Relaxed structures from a DFT study of H on N's site at the perfect basal screw dislocation in GaN (P63mc)

They can include metastable forms and reference structures, such as a clean host or a free molecule. Learned potentials proposed many of the starting structures, and made any amorphous part.

The defect in the perfect supercell (Ga288HN287), relaxed in r2SCAN:
576
Lattice="16.5425 -15.5511 0 16.5425 15.5511 0 0 0 12.7345" pbc="T T T"
Ga 9.189 -7.776 -0.001
N 9.187 -5.823 0.002
Ga 7.35 -5.185 0.006
Ga 12.864 -5.183 -0.001
N 7.344 -3.231 0.011
N 12.864 -3.23 0.002
Ga 3.646 -2.562 0.027
Ga 9.182 -2.592 0.006
Ga 14.703 -2.594 -0.001
N 9.175 -0.639 0.005
N 14.701 -0.641 0
Ga 7.333 -0.001 0.008
Ga 12.862 -0.003 0.002
N 18.38 1.948 0
N 7.345 1.952 0.003
N 12.863 1.95 0.002
Ga 9.183 2.59 0.003
Ga 14.701 2.587 0.001
N 9.187 4.543 0.001
N 14.702 4.54 0.002
N 20.218 4.536 0
Ga 7.348 5.181 -0.001
Ga 12.864 5.18 0.001
Ga 18.381 5.173 0.002
N 12.866 7.134 0.001
N 18.381 7.127 0.006
N 23.894 7.134 0.001
Ga 9.19 7.773 -0.001
Ga 14.704 7.769 0.002
Ga 20.22 7.764 0.006
N 14.709 9.724 0.004
N 20.217 9.72 0.012
Ga 18.382 10.345 0.01
N 18.364 12.319 0.032
N 3.53 -0.611 0.05
Ga 1.58 0.073 0.053
Ga 32.336 0.073 1.388
N 15.599 -13.522 1.563
Ga 17.447 -12.944 1.563
N 11.947 -11.002 1.583
N 17.463 -10.991 1.59
Ga 15.619 -10.365 1.581
Ga 21.135 -10.368 1.59
N 10.108 -8.414 1.59
N 15.622 -8.409 1.585
N 21.138 -8.414 1.591
Ga 11.945 -7.773 1.588
Ga 17.461 -7.775 1.585
Ga 22.976 -7.777 1.59
N 6.433 -5.827 1.597
N 11.945 -5.82 1.591
N 17.462 -5.821 1.588
N 22.978 -5.824 1.588
Ga 10.107 -5.184 1.594
Ga 15.623 -5.184 1.589
Ga 21.14 -5.185 1.588
Ga 26.657 -5.184 1.588
N 4.584 -3.237 1.604
N 10.105 -3.231 1.596
N 15.623 -3.231 1.591
N 21.141 -3.232 1.588
N 26.663 -3.231 1.585
Ga 6.423 -2.594 1.601
Ga 11.943 -2.593 1.593
Ga 17.462 -2.594 1.589
Ga 22.98 -2.594 1.587
Ga 28.502 -2.588 1.582
N 6.405 -0.64 1.595
N 11.94 -0.64 1.593
N 17.46 -0.641 1.59
N 22.979 -0.642 1.586
N 28.501 -0.636 1.573
Ga 4.557 -0.002 1.589
Ga 10.101 -0.002 1.594
Ga 15.621 -0.004 1.592
Ga 21.14 -0.005 1.589
Ga 26.662 0 1.582
N 15.621 1.949 1.592
N 21.139 1.948 1.59
N 4.586 1.951 1.587
N 10.104 1.951 1.594
N 26.654 1.953 1.582
Ga 6.425 2.589 1.593
Ga 11.943 2.588 1.593
Ga 17.46 2.584 1.592
Ga 22.978 2.585 1.587
Ga 28.493 2.594 1.577
N 6.429 4.543 1.593
N 11.944 4.542 1.593
N 17.46 4.538 1.595
N 22.979 4.538 1.59
Ga 10.107 5.181 1.592
Ga 15.621 5.174 1.594
Ga 21.14 5.169 1.591
Ga 26.652 5.183 1.586
N 10.111 7.135 1.591
N 15.623 7.128 1.595
N 21.142 7.12 1.592
Ga 11.948 7.775 1.592
Ga 17.463 7.756 1.599
Ga 22.977 7.769 1.594
N 11.954 9.729 1.592
N 17.47 9.714 1.612
Ga 15.626 10.347 1.596
Ga 21.138 10.357 1.602
N 15.656 12.321 1.587
Ga 17.524 12.755 1.703
H 17.861 14.294 2.248
N 31.357 -0.611 3.07
Ga 29.477 0.003 3.13
N 18.367 -13.657 3.154
Ga 14.702 -12.948 3.163
N 14.701 -10.992 3.178
N 20.212 -11.018 3.181
Ga 12.865 -10.363 3.175
Ga 18.38 -10.36 3.176
N 12.864 -8.409 3.179
N 18.382 -8.41 3.179
N 23.896 -8.416 3.181
Ga 9.19 -7.778 3.183
Ga 14.704 -7.775 3.178
Ga 20.22 -7.774 3.18
N 9.19 -5.824 3.186
N 14.703 -5.821 3.181
N 20.22 -5.821 3.18
N 25.737 -5.823 3.18
Ga 7.352 -5.189 3.19
Ga 12.865 -5.184 3.183
Ga 18.381 -5.184 3.18
Ga 23.899 -5.186 3.18
N 7.348 -3.234 3.191
N 12.864 -3.231 3.185
N 18.382 -3.231 3.181
N 23.902 -3.233 3.178
N 29.439 -3.22 3.169
Ga 3.696 -2.631 3.22
Ga 9.186 -2.594 3.188
Ga 14.702 -2.594 3.183
Ga 20.221 -2.595 3.18
Ga 25.741 -2.593 3.175
N 3.717 -0.668 3.221
N 9.181 -0.641 3.186
N 14.7 -0.641 3.184
N 20.219 -0.642 3.18
N 25.741 -0.641 3.171
Ga 7.341 -0.004 3.185
Ga 12.861 -0.003 3.185
Ga 18.38 -0.005 3.182
Ga 23.902 -0.005 3.177
N 7.346 1.949 3.185
N 12.862 1.95 3.185
N 18.38 1.948 3.184
N 23.898 1.948 3.179
N 29.415 1.954 3.167
Ga 3.672 2.58 3.176
Ga 9.185 2.589 3.185
Ga 14.701 2.585 3.184
Ga 20.219 2.583 3.183
Ga 25.736 2.588 3.175
N 9.188 4.542 3.184
N 14.701 4.537 3.185
N 20.22 4.536 3.185
N 25.734 4.542 3.178
Ga 7.351 5.182 3.182
Ga 12.864 5.179 3.184
Ga 18.381 5.17 3.188
Ga 23.896 5.177 3.182
N 12.866 7.132 3.183
N 18.384 7.125 3.194
N 23.895 7.131 3.186
Ga 20.234 7.741 3.192
Ga 9.191 7.774 3.182
Ga 14.704 7.765 3.187
N 14.71 9.72 3.186
N 20.251 9.685 3.199
Ga 18.408 10.264 3.237
Ga 12.876 10.374 3.18
Ga 14.736 12.989 3.164
Ga 1.911 -0.043 3.302
N 18.44 12.181 3.291
N 28.528 -0.635 4.731
Ga 32.178 -0.001 4.726
N 15.623 -13.599 4.754
Ga 17.456 -12.97 4.76
N 11.948 -11.008 4.765
N 17.464 -11.017 4.762
Ga 15.624 -10.366 4.765
Ga 21.135 -10.372 4.771
N 10.109 -8.416 4.775
N 15.626 -8.412 4.77
N 21.138 -8.419 4.77
Ga 11.946 -7.775 4.772
Ga 17.462 -7.772 4.77
Ga 22.976 -7.778 4.772
N 6.443 -5.833 4.786
N 11.946 -5.822 4.775
N 17.462 -5.82 4.772
N 22.978 -5.825 4.771
Ga 10.108 -5.185 4.778
Ga 15.623 -5.184 4.772
Ga 21.14 -5.185 4.772
Ga 26.659 -5.183 4.77
N 4.614 -3.249 4.808
N 10.105 -3.232 4.78
N 15.622 -3.23 4.775
N 21.142 -3.232 4.771
N 26.667 -3.229 4.764
Ga 6.444 -2.6 4.793
Ga 11.944 -2.594 4.777
Ga 17.461 -2.594 4.773
Ga 22.981 -2.595 4.769
Ga 28.508 -2.588 4.758
N 0.926 -0.668 4.815
N 6.447 -0.646 4.791
N 11.941 -0.641 4.777
N 17.459 -0.641 4.774
N 22.979 -0.642 4.767
Ga 4.622 -0.005 4.809
Ga 10.103 -0.003 4.779
Ga 15.62 -0.004 4.776
Ga 21.141 -0.006 4.771
Ga 26.677 -0.003 4.752
N 4.591 1.947 4.774
N 15.62 1.948 4.777
N 21.139 1.947 4.774
N 26.657 1.95 4.764
N 10.104 1.95 4.777
Ga 6.431 2.59 4.777
Ga 11.943 2.588 4.777
Ga 17.46 2.583 4.777
Ga 22.979 2.584 4.771
Ga 28.494 2.588 4.758
N 6.431 4.542 4.774
N 11.945 4.541 4.776
N 17.46 4.536 4.78
N 22.979 4.537 4.774
Ga 10.108 5.181 4.775
Ga 15.619 5.17 4.778
Ga 21.141 5.168 4.78
Ga 26.653 5.181 4.77
N 10.111 7.135 4.774
N 15.617 7.121 4.78
N 21.145 7.119 4.788
Ga 17.457 7.741 4.795
Ga 11.949 7.775 4.774
Ga 22.98 7.766 4.781
N 11.954 9.729 4.769
N 17.453 9.685 4.813
Ga 21.149 10.348 4.794
Ga 15.626 10.357 4.779
N 15.633 12.313 4.766
Ga 17.476 12.92 4.811
Ga 14.705 -12.96 6.347
N 25.745 -0.64 6.345
N 31.255 -0.64 6.324
Ga 29.417 -0.001 6.34
N 18.381 -13.603 6.353
N 14.705 -11.006 6.355
N 20.218 -11.009 6.364
Ga 12.866 -10.368 6.356
Ga 18.38 -10.37 6.356
N 12.866 -8.414 6.362
N 18.381 -8.416 6.36
N 23.896 -8.416 6.364
Ga 9.191 -7.779 6.368
Ga 14.704 -7.774 6.361
Ga 20.219 -7.778 6.362
N 9.193 -5.825 6.372
N 14.703 -5.821 6.364
N 20.22 -5.824 6.363
N 25.737 -5.824 6.361
Ga 7.356 -5.189 6.378
Ga 12.864 -5.184 6.367
Ga 18.382 -5.184 6.363
Ga 23.899 -5.186 6.362
N 7.356 -3.236 6.385
N 12.863 -3.23 6.37
N 18.382 -3.231 6.365
N 23.902 -3.232 6.36
N 29.416 -3.232 6.357
Ga 3.682 -2.604 6.39
Ga 9.192 -2.594 6.376
Ga 14.702 -2.593 6.367
Ga 20.221 -2.595 6.363
Ga 25.742 -2.593 6.356
N 3.683 -0.648 6.386
N 9.191 -0.641 6.375
N 14.699 -0.64 6.368
N 20.219 -0.642 6.363
Ga 1.847 -0.004 6.394
Ga 7.357 -0.002 6.383
Ga 12.86 -0.003 6.37
Ga 18.38 -0.006 6.366
Ga 23.904 -0.005 6.356
N 12.861 1.949 6.37
N 18.38 1.947 6.368
N 23.898 1.948 6.362
N 7.348 1.951 6.371
N 29.411 1.953 6.351
Ga 3.675 2.59 6.368
Ga 9.187 2.59 6.37
Ga 14.7 2.585 6.37
Ga 20.219 2.582 6.367
Ga 25.736 2.587 6.356
N 9.188 4.543 6.367
N 14.7 4.537 6.371
N 20.22 4.534 6.371
N 25.734 4.541 6.361
Ga 7.351 5.182 6.367
Ga 12.863 5.179 6.369
Ga 18.382 5.168 6.374
Ga 23.896 5.177 6.366
N 12.865 7.133 6.367
N 18.384 7.118 6.382
N 23.897 7.131 6.373
Ga 9.191 7.774 6.365
Ga 14.703 7.769 6.371
Ga 20.221 7.76 6.376
N 14.705 9.723 6.369
N 20.222 9.714 6.382
Ga 18.384 10.348 6.39
Ga 12.869 10.366 6.364
N 18.389 12.301 6.403
Ga 14.711 12.957 6.356
N 15.622 -13.598 7.938
Ga 17.457 -12.956 7.944
N 11.946 -11.006 7.947
N 17.46 -11.003 7.947
Ga 15.621 -10.364 7.946
Ga 28.493 -2.593 7.947
N 22.98 -0.642 7.948
N 28.489 -0.64 7.929
Ga 26.653 -0.002 7.942
Ga 32.163 -0.001 7.926
N 26.651 1.951 7.948
Ga 28.488 2.592 7.942
Ga 21.137 -10.368 7.957
N 10.109 -8.415 7.959
N 15.623 -8.411 7.952
N 21.139 -8.415 7.954
Ga 11.946 -7.775 7.955
Ga 17.461 -7.774 7.951
Ga 22.977 -7.777 7.956
N 6.433 -5.827 7.968
N 11.946 -5.822 7.959
N 17.462 -5.821 7.954
N 22.979 -5.824 7.954
Ga 10.108 -5.185 7.964
Ga 15.623 -5.183 7.955
Ga 21.141 -5.185 7.954
Ga 26.654 -5.185 7.955
N 4.595 -3.237 7.984
N 10.106 -3.231 7.97
N 15.623 -3.23 7.958
N 21.142 -3.232 7.954
N 26.656 -3.233 7.95
Ga 6.432 -2.595 7.974
Ga 11.944 -2.593 7.963
Ga 17.462 -2.594 7.957
Ga 22.981 -2.595 7.952
N 0.914 -0.645 7.957
N 6.43 -0.642 7.972
N 11.94 -0.64 7.965
N 17.46 -0.641 7.958
Ga 4.595 -0.002 7.981
Ga 10.101 -0.002 7.971
Ga 15.621 -0.005 7.96
Ga 21.141 -0.006 7.954
N 15.621 1.948 7.961
N 21.139 1.947 7.958
N 4.591 1.951 7.961
N 10.104 1.951 7.964
Ga 6.429 2.59 7.963
Ga 11.943 2.588 7.962
Ga 17.459 2.583 7.961
Ga 22.977 2.586 7.954
N 6.432 4.543 7.958
N 11.944 4.542 7.96
N 17.459 4.536 7.965
N 22.976 4.54 7.957
Ga 10.107 5.181 7.96
Ga 15.621 5.176 7.962
Ga 21.139 5.176 7.962
Ga 26.651 5.182 7.953
N 10.109 7.134 7.958
N 15.622 7.13 7.962
N 21.139 7.129 7.968
Ga 11.947 7.773 7.959
Ga 17.461 7.765 7.969
Ga 22.976 7.77 7.964
N 11.949 9.726 7.956
N 17.461 9.717 7.978
Ga 15.624 10.362 7.961
Ga 21.138 10.361 7.974
N 15.624 12.315 7.953
Ga 17.461 12.954 7.981
N 18.374 -13.59 9.533
Ga 14.697 -12.955 9.528
N 14.7 -11.001 9.535
N 20.216 -11.003 9.547
Ga 12.863 -10.364 9.539
Ga 18.379 -10.358 9.538
N 12.865 -8.411 9.546
N 18.382 -8.407 9.542
N 23.895 -8.416 9.549
Ga 14.702 -7.77 9.542
Ga 20.22 -7.773 9.546
N 14.703 -5.818 9.547
N 20.221 -5.821 9.546
N 25.736 -5.824 9.547
Ga 18.382 -5.184 9.546
Ga 23.898 -5.185 9.547
N 18.382 -3.231 9.548
N 23.899 -3.233 9.545
N 29.408 -3.234 9.542
Ga 20.222 -2.595 9.547
Ga 25.738 -2.594 9.543
N 20.221 -0.642 9.546
N 25.732 -0.641 9.534
N 31.228 -0.642 9.502
Ga 1.829 0.006 9.546
Ga 18.381 -0.005 9.549
Ga 23.895 -0.004 9.542
Ga 29.397 0 9.525
N 23.894 1.949 9.545
N 29.403 1.955 9.533
Ga 20.219 2.585 9.55
Ga 25.731 2.59 9.54
N 25.731 4.544 9.544
Ga 23.894 5.18 9.549
Ga 9.191 7.773 9.549
Ga 12.867 10.365 9.548
Ga 14.702 12.958 9.541
Ga 9.188 -7.776 9.55
N 9.187 -5.822 9.555
Ga 7.348 -5.184 9.561
Ga 12.865 -5.182 9.55
N 7.343 -3.23 9.57
N 12.864 -3.23 9.554
Ga 3.668 -2.591 9.57
Ga 9.182 -2.592 9.561
Ga 14.703 -2.593 9.551
N 3.663 -0.639 9.564
N 9.172 -0.639 9.562
N 14.701 -0.641 9.552
Ga 7.328 -0.003 9.574
Ga 12.862 -0.002 9.555
N 18.381 1.947 9.552
N 7.345 1.95 9.557
N 12.863 1.951 9.553
Ga 3.669 2.594 9.551
Ga 9.183 2.589 9.555
Ga 14.701 2.587 9.553
N 9.187 4.542 9.552
N 14.702 4.54 9.553
N 20.218 4.538 9.553
Ga 7.35 5.181 9.551
Ga 12.864 5.18 9.552
Ga 18.38 5.175 9.555
N 12.865 7.133 9.551
N 18.381 7.129 9.56
N 23.894 7.134 9.555
Ga 14.703 7.771 9.553
Ga 20.219 7.77 9.559
N 14.705 9.724 9.553
N 20.218 9.725 9.566
Ga 18.38 10.363 9.565
N 18.376 12.314 9.576
N 15.614 -13.59 11.117
Ga 17.448 -12.932 11.114
N 11.944 -11.002 11.131
N 17.453 -10.982 11.126
Ga 15.617 -10.351 11.125
Ga 21.137 -10.363 11.139
N 10.107 -8.413 11.141
N 15.621 -8.4 11.133
N 21.138 -8.41 11.138
Ga 11.945 -7.773 11.137
Ga 17.462 -7.772 11.136
Ga 22.977 -7.776 11.14
N 11.945 -5.82 11.141
N 17.462 -5.819 11.138
N 22.979 -5.823 11.139
Ga 10.107 -5.183 11.146
Ga 15.623 -5.184 11.14
Ga 21.14 -5.185 11.139
Ga 26.655 -5.185 11.139
N 10.104 -3.23 11.15
N 15.623 -3.23 11.142
N 21.141 -3.232 11.139
N 26.657 -3.233 11.137
Ga 11.943 -2.593 11.145
Ga 17.462 -2.595 11.14
Ga 22.98 -2.595 11.137
Ga 28.496 -2.591 11.136
N 0.885 -0.639 11.089
N 11.939 -0.639 11.146
N 17.461 -0.642 11.141
N 22.979 -0.642 11.136
N 28.478 -0.639 11.117
Ga 10.1 -0.002 11.149
Ga 15.622 -0.004 11.143
Ga 21.14 -0.005 11.139
Ga 26.647 -0.001 11.128
Ga 32.139 0.002 11.089
N 15.621 1.949 11.144
N 21.139 1.948 11.141
N 4.584 1.954 11.145
N 10.104 1.952 11.146
N 26.647 1.953 11.131
Ga 6.422 2.587 11.146
Ga 11.943 2.589 11.145
Ga 17.46 2.585 11.143
Ga 22.977 2.587 11.138
Ga 28.483 2.595 11.125
N 6.43 4.543 11.142
N 11.944 4.542 11.144
N 17.46 4.539 11.146
N 22.976 4.54 11.141
Ga 10.106 5.181 11.143
Ga 15.622 5.177 11.145
Ga 21.138 5.177 11.144
Ga 26.649 5.184 11.136
N 10.109 7.135 11.142
N 15.623 7.131 11.145
N 21.138 7.13 11.148
Ga 11.947 7.773 11.143
Ga 17.461 7.766 11.149
Ga 22.974 7.774 11.146
N 11.951 9.726 11.142
Ga 15.623 10.366 11.144
N 15.621 12.315 11.136
N 6.427 -5.822 11.151
N 4.574 -3.222 11.173
Ga 6.415 -2.588 11.16
N 6.384 -0.635 11.166
Ga 4.523 0.002 11.188
N 17.461 9.722 11.156
Ga 21.132 10.372 11.158
Ga 17.449 12.972 11.158
N 18.374 -13.523 12.699
Ga 14.689 -12.932 12.703
N 14.698 -10.982 12.714
N 20.221 -10.993 12.731
Ga 12.86 -10.358 12.723
Ga 18.379 -10.365 12.725
N 12.862 -8.406 12.73
N 18.38 -8.41 12.728
N 23.895 -8.416 12.732
Ga 14.702 -7.772 12.729
Ga 20.218 -7.776 12.731
N 14.703 -5.819 12.732
N 20.221 -5.822 12.731
N 25.737 -5.824 12.732
Ga 18.382 -5.184 12.731
Ga 23.898 -5.185 12.731
N 18.382 -3.231 12.732
N 23.9 -3.232 12.73
N 29.423 -3.232 12.729
Ga 20.221 -2.595 12.731
Ga 25.739 -2.593 12.728
N 20.22 -0.642 12.731
N 25.737 -0.64 12.726
N 31.212 -0.637 12.668
Ga 18.381 -0.005 12.733
Ga 23.899 -0.004 12.729
Ga 29.4 0.007 12.708
N 23.896 1.949 12.729
N 29.4 1.961 12.713
Ga 3.666 2.602 12.728
Ga 20.219 2.583 12.733
Ga 25.734 2.59 12.726
N 25.733 4.544 12.729
Ga 23.895 5.18 12.732
Ga 12.87 10.368 12.733
Ga 14.717 12.974 12.725
